Relaxed structures from a DFT study of gaseous SiF2(NMe2); name: (dimethylamido)difluorosilicon

They can include metastable forms and fragments. An ion may have rearranged or come apart. Learned potentials proposed many of the starting structures.

The neutral form of SiF2(NMe2) (2 C, 2 F, 6 H, 1 N and 1 Si atoms, doublet), relaxed in ωB97X-D3(BJ):
12
pbc="F F F"
Si -0.838 -0.239 1.583
F -1.573 -1.664 1.55
F -1.959 0.9 1.73
C 0.626 -1.101 -0.593
N -0.071 -0.016 0.078
C 0.285 1.309 -0.402
H 0.314 -2.064 -0.185
H 0.384 -1.092 -1.662
H 1.714 -1.012 -0.489
H -0.269 2.073 0.145
H 1.359 1.506 -0.291
H 0.029 1.4 -1.464

The cation of SiF2(NMe2) (2 C, 2 F, 6 H, 1 N and 1 Si atoms, charge +1, singlet), relaxed in ωB97X-D3(BJ):
12
pbc="F F F"
Si 0.519 -1.531 0.539
F 1.954 -1.786 1.039
F -0.413 -2.759 0.567
C 0.921 1.1 0.005
N 0.027 -0.081 0.027
C -1.352 0.17 -0.453
H 0.497 1.875 0.644
H 0.997 1.464 -1.02
H 1.916 0.838 0.368
H -1.948 -0.742 -0.411
H -1.812 0.93 0.179
H -1.306 0.522 -1.484

The anion of SiF2(NMe2) (2 C, 2 F, 6 H, 1 N and 1 Si atoms, charge -1, singlet), relaxed in ωB97X-D3(BJ):
12
pbc="F F F"
Si -1.132 1.112 -1.092
F 0.043 2.334 -1.07
F -0.653 0.502 -2.589
C -0.752 -0.363 1.261
N -0.306 -0.117 -0.08
C 1.074 -0.468 -0.289
H -1.788 -0.028 1.37
H -0.711 -1.437 1.517
H -0.146 0.166 2.023
H 1.253 -1.542 -0.105
H 1.759 0.091 0.376
H 1.358 -0.25 -1.321
